Relaxed structures from a DFT study of CH2CHCO adsorbed on Rh(111)

They can include metastable forms and reference structures, such as a clean host or a free molecule. Learned potentials proposed many of the starting structures, and made any amorphous part.

A slab (C3H3ORh64), relaxed in rev-vdW-DF2 with the first 32 atoms held:
71
Lattice="10.7803 0 0 -5.3901 9.336 0 0 0 22.5" pbc="T T F"
Rh 0 1.556 6
Rh 2.695 1.556 6
Rh 5.39 1.556 6
Rh 8.085 1.556 6
Rh -1.347 3.89 6
Rh 1.347 3.89 6
Rh 4.043 3.89 6
Rh 6.738 3.89 6
Rh -2.695 6.224 6
Rh 0 6.224 6
Rh 2.695 6.224 6
Rh 5.39 6.224 6
Rh -4.043 8.558 6
Rh -1.348 8.558 6
Rh 1.348 8.558 6
Rh 4.043 8.558 6
Rh 1.347 0.778 8.2
Rh 4.043 0.778 8.2
Rh 6.738 0.778 8.2
Rh 9.433 0.778 8.2
Rh 0 3.112 8.2
Rh 2.695 3.112 8.2
Rh 5.39 3.112 8.2
Rh 8.085 3.112 8.2
Rh -1.347 5.446 8.2
Rh 1.347 5.446 8.2
Rh 4.043 5.446 8.2
Rh 6.738 5.446 8.2
Rh -2.695 7.78 8.2
Rh 0 7.78 8.2
Rh 2.695 7.78 8.2
Rh 5.39 7.78 8.2
Rh -0.009 0.014 10.364
Rh 2.69 0.004 10.367
Rh 8.078 0.004 10.367
Rh 1.342 2.338 10.358
Rh 4.033 2.342 10.363
Rh 6.736 2.342 10.361
Rh -1.349 2.353 10.377
Rh -2.686 4.67 10.372
Rh 0 4.665 10.378
Rh 2.682 4.671 10.368
Rh 5.384 4.674 10.367
Rh -4.044 7.006 10.363
Rh -1.34 6.997 10.372
Rh 1.337 6.991 10.388
Rh 4.017 7 10.393
Rh -0.003 9.333 10.363
Rh -0.001 1.572 12.527
Rh 2.682 1.576 12.531
Rh 5.38 1.559 12.523
Rh 8.072 1.563 12.526
Rh 4.058 3.881 12.529
Rh 6.715 3.895 12.526
Rh 5.394 6.244 12.525
Rh -2.735 6.255 12.522
Rh -4.055 8.58 12.529
Rh -1.36 8.576 12.529
Rh 1.33 8.593 12.53
Rh 4.043 8.583 12.527
Rh -1.401 3.897 12.63
Rh 1.352 3.898 12.626
Rh -0.06 6.224 12.637
Rh 2.741 6.254 12.591
C 1.187 5.188 14.194
O 2.234 5.814 14.587
C -1.142 4.344 14.675
C -0.154 5.428 14.679
H -0.768 3.37 15.026
H -2.095 4.612 15.148
H -0.291 6.285 15.354

A slab (C3H3ORh64), relaxed in rev-vdW-DF2 with the first 32 atoms held:
71
Lattice="10.7803 0 0 -5.3901 9.336 0 0 0 22.5" pbc="T T F"
Rh 0 1.556 6
Rh 2.695 1.556 6
Rh 5.39 1.556 6
Rh 8.085 1.556 6
Rh -1.347 3.89 6
Rh 1.347 3.89 6
Rh 4.043 3.89 6
Rh 6.738 3.89 6
Rh -2.695 6.224 6
Rh 0 6.224 6
Rh 2.695 6.224 6
Rh 5.39 6.224 6
Rh -4.043 8.558 6
Rh -1.348 8.558 6
Rh 1.348 8.558 6
Rh 4.043 8.558 6
Rh 1.347 0.778 8.2
Rh 4.043 0.778 8.2
Rh 6.738 0.778 8.2
Rh 9.433 0.778 8.2
Rh 0 3.112 8.2
Rh 2.695 3.112 8.2
Rh 5.39 3.112 8.2
Rh 8.085 3.112 8.2
Rh -1.347 5.446 8.2
Rh 1.347 5.446 8.2
Rh 4.043 5.446 8.2
Rh 6.738 5.446 8.2
Rh -2.695 7.78 8.2
Rh 0 7.78 8.2
Rh 2.695 7.78 8.2
Rh 5.39 7.78 8.2
Rh 2.691 0.011 10.365
Rh 5.383 -0.001 10.368
Rh 10.775 0.008 10.367
Rh -1.349 2.34 10.362
Rh 6.731 2.335 10.36
Rh 1.342 2.36 10.389
Rh 4.034 2.358 10.387
Rh -2.698 4.672 10.363
Rh -0.002 4.68 10.37
Rh 2.682 4.678 10.366
Rh 5.372 4.665 10.375
Rh -1.345 7 10.37
Rh 1.337 6.989 10.379
Rh 4.037 7 10.361
Rh 6.733 7.005 10.362
Rh 2.686 9.329 10.365
Rh 2.685 1.542 12.525
Rh 5.395 1.541 12.527
Rh 8.08 1.549 12.528
Rh -0.013 1.552 12.531
Rh -1.383 3.88 12.522
Rh 6.75 3.889 12.523
Rh -2.718 6.235 12.525
Rh 5.402 6.241 12.518
Rh -4.051 8.565 12.53
Rh -1.361 8.566 12.527
Rh 1.342 8.563 12.533
Rh 4.031 8.557 12.532
Rh 1.301 3.899 12.639
Rh 4.09 3.87 12.597
Rh -0.046 6.232 12.62
Rh 2.705 6.242 12.624
C 2.513 4.944 14.182
O 3.561 4.314 14.574
C 1.175 4.735 14.681
C 0.21 5.837 14.674
H 0.608 6.804 15.016
H -0.749 5.595 15.147
H 1.019 3.875 15.347

A slab (C3H3ORh64), relaxed in rev-vdW-DF2 with the first 32 atoms held:
71
Lattice="10.7803 0 0 -5.3901 9.336 0 0 0 22.5" pbc="T T F"
Rh 0 1.556 6
Rh 2.695 1.556 6
Rh 5.39 1.556 6
Rh 8.085 1.556 6
Rh -1.347 3.89 6
Rh 1.347 3.89 6
Rh 4.043 3.89 6
Rh 6.738 3.89 6
Rh -2.695 6.224 6
Rh 0 6.224 6
Rh 2.695 6.224 6
Rh 5.39 6.224 6
Rh -4.043 8.558 6
Rh -1.348 8.558 6
Rh 1.348 8.558 6
Rh 4.043 8.558 6
Rh 1.347 0.778 8.2
Rh 4.043 0.778 8.2
Rh 6.738 0.778 8.2
Rh 9.433 0.778 8.2
Rh 0 3.112 8.2
Rh 2.695 3.112 8.2
Rh 5.39 3.112 8.2
Rh 8.085 3.112 8.2
Rh -1.347 5.446 8.2
Rh 1.347 5.446 8.2
Rh 4.043 5.446 8.2
Rh 6.738 5.446 8.2
Rh -2.695 7.78 8.2
Rh 0 7.78 8.2
Rh 2.695 7.78 8.2
Rh 5.39 7.78 8.2
Rh 2.688 0.005 10.363
Rh 5.383 0.001 10.365
Rh 10.773 0.002 10.365
Rh -1.348 2.342 10.363
Rh 4.032 2.349 10.372
Rh 6.727 2.338 10.361
Rh 1.344 2.35 10.377
Rh 0.011 4.673 10.388
Rh 2.694 4.679 10.378
Rh 5.37 4.666 10.375
Rh 8.079 4.668 10.369
Rh -1.338 6.989 10.394
Rh 1.346 6.996 10.37
Rh 4.038 7.001 10.359
Rh 6.726 6.997 10.365
Rh 2.686 9.333 10.363
Rh 2.681 1.526 12.52
Rh 5.389 1.549 12.527
Rh -0.017 1.554 12.528
Rh 8.079 1.557 12.525
Rh -1.379 3.876 12.528
Rh 6.731 3.888 12.527
Rh -2.731 6.225 12.53
Rh 5.364 6.229 12.526
Rh -4.063 8.552 12.53
Rh -1.374 8.57 12.526
Rh 1.335 8.59 12.525
Rh 4.026 8.554 12.529
Rh 1.374 3.853 12.637
Rh 4.059 3.857 12.635
Rh 2.675 6.24 12.623
Rh -0.063 6.258 12.593
C 1.629 5.474 14.195
O 0.564 6.064 14.592
C 3.534 3.89 14.676
C 2.098 4.193 14.677
H 4.183 4.708 15.024
H 3.783 2.936 15.156
H 1.428 3.641 15.351

A slab (C3H3ORh64), relaxed in rev-vdW-DF2 with the first 32 atoms held:
71
Lattice="10.7803 0 0 -5.3901 9.336 0 0 0 22.5" pbc="T T F"
Rh 0 1.556 6
Rh 2.695 1.556 6
Rh 5.39 1.556 6
Rh 8.085 1.556 6
Rh -1.347 3.89 6
Rh 1.347 3.89 6
Rh 4.043 3.89 6
Rh 6.738 3.89 6
Rh -2.695 6.224 6
Rh 0 6.224 6
Rh 2.695 6.224 6
Rh 5.39 6.224 6
Rh -4.043 8.558 6
Rh -1.348 8.558 6
Rh 1.348 8.558 6
Rh 4.043 8.558 6
Rh 1.347 0.778 8.2
Rh 4.043 0.778 8.2
Rh 6.738 0.778 8.2
Rh 9.433 0.778 8.2
Rh 0 3.112 8.2
Rh 2.695 3.112 8.2
Rh 5.39 3.112 8.2
Rh 8.085 3.112 8.2
Rh -1.347 5.446 8.2
Rh 1.347 5.446 8.2
Rh 4.043 5.446 8.2
Rh 6.738 5.446 8.2
Rh -2.695 7.78 8.2
Rh 0 7.78 8.2
Rh 2.695 7.78 8.2
Rh 5.39 7.78 8.2
Rh 2.678 0.006 10.365
Rh 5.389 0.004 10.363
Rh 8.088 0.001 10.372
Rh 10.76 0.005 10.378
Rh 1.337 2.338 10.36
Rh 4.041 2.336 10.369
Rh 6.752 2.325 10.386
Rh 9.429 2.327 10.368
Rh -2.686 4.656 10.389
Rh -0.017 4.662 10.379
Rh 2.688 4.67 10.363
Rh 5.394 4.668 10.364
Rh -1.356 7.004 10.361
Rh 1.344 7.007 10.36
Rh 4.037 7.014 10.37
Rh 6.729 7.006 10.367
Rh 2.678 1.562 12.534
Rh 5.368 1.559 12.531
Rh 1.365 3.905 12.522
Rh 4.035 3.893 12.528
Rh 6.706 3.904 12.528
Rh -0.003 6.244 12.521
Rh 2.686 6.22 12.522
Rh 5.378 6.227 12.526
Rh -2.714 6.252 12.527
Rh -4.05 8.564 12.537
Rh -1.365 8.568 12.525
Rh 1.308 8.552 12.525
Rh 8.061 1.53 12.638
Rh 0.013 1.57 12.631
Rh -1.35 3.951 12.589
Rh 4.016 8.531 12.618
C 9.562 2.053 14.184
O -1.243 3.277 14.572
C 8.709 1.002 14.684
C 3.783 8.949 14.673
H 4.817 8.802 15.021
H 3.087 8.242 15.142
H 7.888 1.297 15.352
